Relaxed surfaces of Cu2HgSnSe3S (Cm)

Miller indices refer to the conventional cell with roughly a = 8.3 Å, b = 8.3 Å, c = 7.0 Å, beta = 125.6°. A slab's termination, or an adsorbate's site, needn't be the most stable one. Unless it was free, the lattice is the bulk crystal's, which may come from another functional.

A (001) slab (6 Cu, 3 Hg, 3 S, 9 Se and 3 Sn atoms), relaxed in r2SCAN with the first 14 atoms held:
24
Lattice="5.7926 0 0 0.0104 5.7926 0 0 0 31.3049" pbc="T T F"
Se 0.025 2.957 11.518
Se 2.846 5.773 11.518
Cu 1.518 1.55 12.815
Cu 4.25 4.278 12.815
Se 5.703 0.09 13.943
S 2.921 2.877 14.011
Hg 1.433 4.367 15.548
Sn 4.28 1.515 15.561
Se 2.894 0.082 17.193
Se 5.716 2.898 17.193
Cu 1.327 1.403 18.49
Cu 4.398 4.468 18.49
Se 2.791 3.007 19.618
S 5.79 0.003 19.685
Se 2.685 2.912 8.211
Cu 4.356 4.411 8.232
S 0.126 0.038 8.355
Hg 4.308 1.495 9.831
Sn 1.4 4.402 9.887
Sn 1.368 4.429 21.23
Hg 4.295 1.485 21.253
Se 2.6 0.165 22.89
Se 0.107 2.92 22.89
Cu 4.264 4.45 22.936

A (001) slab (6 Cu, 3 Hg, 3 S, 9 Se and 3 Sn atoms), relaxed in r2SCAN with the first 8 atoms held:
24
Lattice="5.7926 0 0 0.0104 5.7926 0 0 0 29.6726" pbc="T T F"
Se 2.894 0.082 12.815
Se 5.716 2.898 12.815
Cu 1.327 1.403 14.112
Cu 4.398 4.468 14.112
Se 2.791 3.007 15.239
S 5.79 0.003 15.307
Hg 4.303 1.492 16.844
Sn 1.368 4.433 16.858
Se 0.585 3.503 7.292
Se 2.299 5.214 7.292
Cu 1.508 1.505 8.326
Cu 4.296 4.287 8.326
Se 5.657 0.136 9.574
S 2.993 2.805 9.609
Hg 1.462 4.338 11.104
Sn 4.284 1.512 11.212
Se 2.787 0.04 18.485
Se 5.758 3.005 18.485
Cu 1.432 1.576 19.803
Cu 4.225 4.364 19.803
Se 5.614 0.179 20.914
S 2.916 2.881 20.864
Sn 4.185 1.61 22.572
Hg 1.411 4.389 22.814

A (110) slab (12 Cu, 6 Hg, 6 S, 18 Se and 6 Sn atoms), relaxed in r2SCAN with the first 22 atoms held:
48
Lattice="6.9787 0 0 -2.2152 10.5606 0 0 0 29.7824" pbc="T T F"
Se 3.246 1.633 11.681
Se -1.351 6.913 11.681
Hg 5.797 2.142 12.307
Hg 1.2 7.422 12.307
Se 2.522 5.168 12.874
Se -2.075 10.449 12.874
Cu 2.388 0.415 13.622
Cu 4.77 5.695 13.622
S 5.772 3.784 14.331
S 1.175 9.064 14.331
Sn 1.175 4.202 14.846
Sn 3.556 9.482 14.846
Se 2.522 2.073 15.386
Se 4.904 7.354 15.386
Cu 4.77 2.697 16.055
Cu 0.173 7.978 16.055
Se 5.628 0.547 16.849
Se 1.031 5.828 16.849
Hg 1.2 1.056 17.475
Hg 3.582 6.336 17.475
Se 4.904 4.083 18.041
Se 0.307 9.363 18.041
Se 4.603 1.067 7.546
Se 0.096 6.035 7.683
Hg -0.764 8.284 8.151
Cu 6.477 1.398 8.859
S 3.389 4.713 9.014
Cu 2.068 6.473 8.979
S -1.193 10.35 9.219
Sn 3.545 0.175 9.581
Sn 5.635 5.177 9.734
Se 2.507 8.463 10.187
Se 0.181 3.164 10.253
Cu 2.486 3.799 10.855
Cu 4.785 9.063 10.866
Cu 2.509 10.001 18.826
Cu 0.139 4.704 18.887
S 1.24 2.746 19.46
S 3.472 8.037 19.457
Sn -1.075 8.158 19.923
Sn 3.576 3.385 20.117
Se 5.073 1.198 20.531
Cu 2.46 6.486 20.667
Cu 0.53 1.148 20.785
Se 0.161 6.141 20.795
Hg 3.188 0.037 21.595
Se 3.522 4.89 22.041
Se -1.297 9.776 22.058

A (100) slab (8 Cu, 4 Hg, 4 S, 12 Se and 4 Sn atoms), relaxed in r2SCAN with the first 16 atoms held:
32
Lattice="6.9787 0 0 0 8.1994 0 0 0 25.2438" pbc="T T F"
Se 0.141 2.107 10.468
Se 0.141 6.093 10.468
Se 3.246 0 10.641
S 3.391 4.1 10.727
Hg 5.797 0 11.448
Cu 2.388 2.169 11.381
Sn 5.772 4.1 11.389
Cu 2.388 6.03 11.381
Se 2.522 1.993 13.796
Se 2.522 6.206 13.796
Se 5.628 4.1 13.969
S 5.772 0 14.054
Sn 1.175 0 14.717
Cu 4.77 1.93 14.708
Cu 4.77 6.269 14.708
Hg 1.2 4.1 14.776
Se 4.658 1.982 7.165
Se 4.658 6.218 7.165
Se 0.711 4.1 7.289
S 0.946 0 7.426
Hg 3.213 4.1 7.863
Sn 3.316 0 8.034
Cu 6.951 1.969 8.019
Cu 6.951 6.23 8.019
Se 4.883 2.287 17.131
Se 4.883 5.913 17.131
Se 1.119 0 17.342
Cu 0.229 2.194 17.44
S 1.32 4.1 17.404
Cu 0.229 6.005 17.44
Hg 3.827 0 17.467
Sn 3.563 4.1 18.651

A (11-1) slab (12 Cu, 6 Hg, 6 S, 18 Se and 6 Sn atoms), relaxed in r2SCAN with the first 22 atoms held:
48
Lattice="7.001 0 0 -2.2354 10.5597 0 0 0 29.7345" pbc="T T F"
Se 4.759 4.223 11.703
Se 0.141 9.503 11.703
Hg 2.191 3.768 12.292
Hg 4.574 9.048 12.292
S 5.554 0.686 12.914
S 0.936 5.966 12.914
Cu 3.455 0.095 13.547
Cu 5.838 5.374 13.547
Se 2.292 2.065 14.35
Se 4.675 7.345 14.35
Sn -0.198 1.614 14.834
Sn 2.185 6.894 14.834
Se 5.482 3.772 15.362
Se 0.864 9.052 15.362
Cu 3.297 3.152 16.273
Cu -1.321 8.432 16.273
Se 6.959 0.024 16.855
Se 2.34 5.303 16.855
Hg -0.227 4.848 17.443
Hg 2.155 10.128 17.443
S 3.136 1.766 18.065
S -1.483 7.046 18.065
S 3.447 4.859 7.679
S -1.292 10.369 7.868
Hg -0.432 8.204 8.189
Cu 1.803 4.18 8.886
Se 4.673 1.201 8.958
Cu 3.833 9.882 9.015
Se 0.088 6.008 9.157
Sn 4.482 5.699 9.61
Sn 2.355 0.665 9.765
Se 3.254 7.947 10.228
Se 0.81 2.658 10.309
Cu 5.499 2.001 11.059
Cu 1.009 7.305 11.052
Cu 3.449 6.401 18.706
Cu 1.078 1.076 18.758
Se -0.218 3.104 19.48
Se 2.333 8.401 19.501
Sn -0.219 8.199 19.909
Sn 4.322 2.449 20.1
Se 2.905 4.692 20.441
Se -1.358 10.292 20.73
Cu 3.34 10.091 20.803
Cu 0.52 4.793 20.888
Hg 4.776 5.769 21.609
Se 4.329 1.026 22.09
Se -0.01 6.69 22.136
